Relaxed structures: F-43m ZnS(110) on Fm-3m Mg2Ge(111)

4 cells of ZnS(110) on 5 of Mg2Ge(111), with [1-10] along [1-21]; the film is strained by +4.4% and +2.3% in the plane and −2.4% along its normal. The learned potential PET-MAD placed the film on the substrate, for up to three pairs of terminations. DFT then relaxed up to 6 Å on each side of the interface, with the rest of the substrate held and the rest of the film rigid, and the same atoms of each slab alone.

The interface (35 Ge, 70 Mg, 40 S and 40 Zn atoms), relaxed in r2SCAN+rVV10:
185
Lattice="0 7.7679 0 -11.2121 -3.884 0 0 0 56" pbc="T T F"
Mg -6.728 -1.293 6.792
Mg -8.97 2.59 6.792
Mg -4.485 2.59 6.792
Mg -0.001 2.59 6.792
Mg -2.243 6.474 6.792
Ge -8.971 0 7.495
Ge -4.486 0 7.495
Ge -0.002 0 7.495
Ge -6.729 3.884 7.495
Ge -2.244 3.884 7.495
Mg -8.969 -2.589 8.493
Mg -6.726 1.295 8.493
Mg -2.242 1.295 8.493
Mg -4.484 5.179 8.493
Mg 0.001 5.179 8.493
Mg -8.968 0 10.291
Mg -4.484 0 10.291
Mg -11.211 3.884 10.291
Mg -6.726 3.884 10.291
Mg -2.241 3.884 10.291
Ge -8.97 -2.589 11.232
Ge -6.727 1.295 11.232
Ge -2.242 1.295 11.232
Ge -4.485 5.179 11.232
Ge 0 5.179 11.232
Mg -6.727 -1.295 12.132
Mg -8.97 2.589 12.132
Mg -4.485 2.589 12.132
Mg 0 2.589 12.132
Mg -2.242 6.473 12.132
Mg -8.97 -2.589 13.963
Mg -6.727 1.295 13.963
Mg -2.242 1.295 13.963
Mg -4.485 5.179 13.963
Mg 0 5.179 13.963
Ge -6.727 -1.295 14.879
Ge -8.97 2.589 14.879
Ge -4.485 2.589 14.879
Ge 0 2.589 14.879
Ge -2.242 6.473 14.879
Mg -8.97 0 15.794
Mg -4.485 0 15.794
Mg 0 0 15.794
Mg -6.727 3.884 15.794
Mg -2.242 3.884 15.794
Mg -6.727 -1.295 17.625
Mg -8.97 2.589 17.625
Mg -4.485 2.589 17.625
Mg 0 2.589 17.625
Mg -2.242 6.473 17.625
Ge -8.97 0 18.54
Ge -4.485 0 18.54
Ge 0 0 18.54
Ge -6.727 3.884 18.54
Ge -2.242 3.884 18.54
Mg -8.97 -2.589 19.456
Mg -6.727 1.295 19.456
Mg -2.242 1.295 19.456
Mg -4.485 5.179 19.456
Mg 0 5.179 19.456
Mg -8.97 0 21.287
Mg -4.485 0 21.287
Mg 0 0 21.287
Mg -6.727 3.884 21.287
Mg -2.242 3.884 21.287
Ge -8.97 -2.589 22.202
Ge -6.727 1.295 22.202
Ge -2.242 1.295 22.202
Ge -4.485 5.179 22.202
Ge 0 5.179 22.202
Mg -6.727 -1.295 23.118
Mg -8.97 2.589 23.118
Mg -4.485 2.589 23.118
Mg 0 2.589 23.118
Mg -2.242 6.473 23.118
Mg -8.97 -2.589 24.949
Mg -6.727 1.295 24.949
Mg -2.242 1.295 24.949
Mg -4.485 5.179 24.949
Mg 0 5.179 24.949
Ge -11.203 -1.335 25.841
Ge -4.484 2.568 25.836
Ge -6.738 -1.275 25.883
Ge -8.968 2.587 25.88
Ge -2.243 6.508 25.901
Mg -2.234 3.876 26.722
Mg -9.014 -0.007 26.775
Mg -4.507 0.008 26.792
Mg -11.181 3.86 26.798
Mg -6.696 3.893 26.797
Mg -6.684 -1.25 28.644
Mg -8.952 2.607 28.635
Mg -4.497 2.596 28.598
Mg -0.008 2.58 28.584
Mg -2.245 6.505 28.658
Ge -2.232 3.873 29.344
Ge -9.063 0.019 29.544
Ge -6.634 3.905 29.496
Ge -4.559 0.055 29.697
Ge -11.157 3.881 29.816
Mg -8.764 -2.54 30.29
Mg -0.156 5.124 30.332
Mg -4.371 5.156 30.336
Mg -2.21 1.442 30.422
Mg -6.904 1.444 30.577
Zn -9.563 -0.192 32.237
Zn -4.409 -0.186 32.292
Zn -10.121 3.607 32.276
S -8.462 1.827 32.539
S -3.077 5.607 32.525
S -8.694 -2.27 32.677
S -2.992 1.675 32.697
Zn -4.05 3.634 33.027
S -0.097 3.681 34.142
S -5.792 -0.226 34.251
Zn -1.514 5.555 34.327
S -0.176 7.482 34.274
Zn -7.121 -2.161 34.368
Zn -7.148 1.699 34.412
Zn -1.388 1.72 34.373
S -5.811 3.648 34.434
Zn -9.969 -0.237 36.103
Zn -4.328 -0.23 36.124
Zn -9.93 3.643 36.14
S -8.59 -2.172 36.201
S -8.598 1.695 36.218
S -2.932 1.703 36.183
Zn -4.279 3.642 36.237
S -2.956 5.591 36.178
Zn -7.121 -2.18 38.025
S -5.758 -0.238 38.024
Zn -7.121 1.704 38.025
Zn -1.515 1.704 38.025
S -5.758 3.646 38.024
S -0.152 3.646 38.024
Zn -1.515 5.588 38.025
S -0.152 7.53 38.024
S -8.561 -2.18 39.878
Zn -9.924 -0.238 39.879
Zn -4.318 -0.238 39.879
S -8.561 1.704 39.878
S -2.955 1.704 39.878
Zn -9.924 3.646 39.879
Zn -4.318 3.646 39.879
S -2.955 5.588 39.878
Zn -7.121 -2.18 41.733
S -5.758 -0.238 41.733
Zn -7.121 1.704 41.733
Zn -1.515 1.704 41.733
S -5.758 3.646 41.733
S -0.152 3.646 41.733
Zn -1.515 5.588 41.733
S -0.152 7.53 41.733
S -8.561 -2.18 43.587
Zn -9.924 -0.238 43.587
Zn -4.318 -0.238 43.587
S -8.561 1.704 43.587
S -2.955 1.704 43.587
Zn -9.924 3.646 43.587
Zn -4.318 3.646 43.587
S -2.955 5.588 43.587
Zn -7.111 -2.173 45.414
Zn -7.111 1.711 45.414
Zn -1.505 1.711 45.414
Zn -1.505 5.595 45.414
S -5.742 -0.231 45.453
S -5.742 3.652 45.453
S -0.136 3.652 45.453
S -0.136 7.536 45.453
S -8.559 -2.169 47.292
S -8.559 1.715 47.292
S -2.953 1.715 47.292
S -2.953 5.599 47.292
Zn -9.918 -0.226 47.366
Zn -4.312 -0.226 47.366
Zn -9.918 3.658 47.366
Zn -4.312 3.658 47.366
Zn -6.736 -2.164 48.684
Zn -6.736 1.72 48.684
Zn -1.129 1.72 48.684
Zn -1.129 5.604 48.684
S -5.699 -0.223 49.22
S -5.699 3.661 49.22
S -0.093 3.661 49.22
S -0.093 7.545 49.22

The strained slab of F-43m ZnS(110) alone (40 S and 40 Zn atoms), relaxed in r2SCAN+rVV10:
80
Lattice="0 7.7679 0 -11.2121 -3.884 0 0 0 30.24" pbc="T T F"
S -8.492 -2.175 6.706
S -8.492 1.709 6.706
S -2.886 1.709 6.706
S -2.886 5.593 6.706
Zn -9.528 -0.232 7.242
Zn -3.922 -0.232 7.242
Zn -9.528 3.652 7.242
Zn -3.922 3.652 7.242
Zn -7.105 -2.178 8.56
S -5.746 -0.237 8.635
Zn -7.105 1.706 8.56
Zn -1.499 1.706 8.56
S -5.746 3.647 8.635
S -0.14 3.647 8.635
Zn -1.499 5.59 8.56
S -0.14 7.531 8.635
S -8.536 -2.184 10.474
Zn -9.904 -0.242 10.509
Zn -4.298 -0.242 10.509
S -8.536 1.7 10.474
S -2.93 1.7 10.474
Zn -9.904 3.642 10.509
Zn -4.298 3.642 10.509
S -2.93 5.584 10.474
Zn -7.113 -2.191 12.339
S -5.75 -0.249 12.338
Zn -7.113 1.693 12.339
Zn -1.506 1.693 12.339
S -5.75 3.635 12.338
S -0.144 3.635 12.338
Zn -1.506 5.577 12.339
S -0.144 7.519 12.338
S -8.553 -2.191 14.192
Zn -9.916 -0.249 14.193
Zn -4.31 -0.249 14.193
S -8.553 1.693 14.192
S -2.947 1.693 14.192
Zn -9.916 3.635 14.193
Zn -4.31 3.635 14.193
S -2.947 5.577 14.192
Zn -7.113 -2.191 16.047
S -5.75 -0.249 16.047
Zn -7.113 1.693 16.047
Zn -1.506 1.693 16.047
S -5.75 3.635 16.047
S -0.144 3.635 16.047
Zn -1.506 5.577 16.047
S -0.144 7.519 16.047
S -8.553 -2.191 17.901
Zn -9.916 -0.249 17.901
Zn -4.31 -0.249 17.901
S -8.553 1.693 17.901
S -2.947 1.693 17.901
Zn -9.916 3.635 17.901
Zn -4.31 3.635 17.901
S -2.947 5.577 17.901
Zn -7.103 -2.184 19.728
Zn -7.103 1.7 19.728
Zn -1.497 1.7 19.728
Zn -1.497 5.584 19.728
S -5.734 -0.242 19.767
S -5.734 3.642 19.767
S -0.128 3.642 19.767
S -0.128 7.526 19.767
S -8.55 -2.179 21.606
S -8.55 1.705 21.606
S -2.944 1.705 21.606
S -2.944 5.589 21.606
Zn -9.909 -0.237 21.68
Zn -4.303 -0.237 21.68
Zn -9.909 3.647 21.68
Zn -4.303 3.647 21.68
Zn -6.727 -2.174 22.998
Zn -6.727 1.71 22.998
Zn -1.121 1.71 22.998
Zn -1.121 5.594 22.998
S -5.691 -0.233 23.534
S -5.691 3.651 23.534
S -0.084 3.651 23.534
S -0.084 7.535 23.534
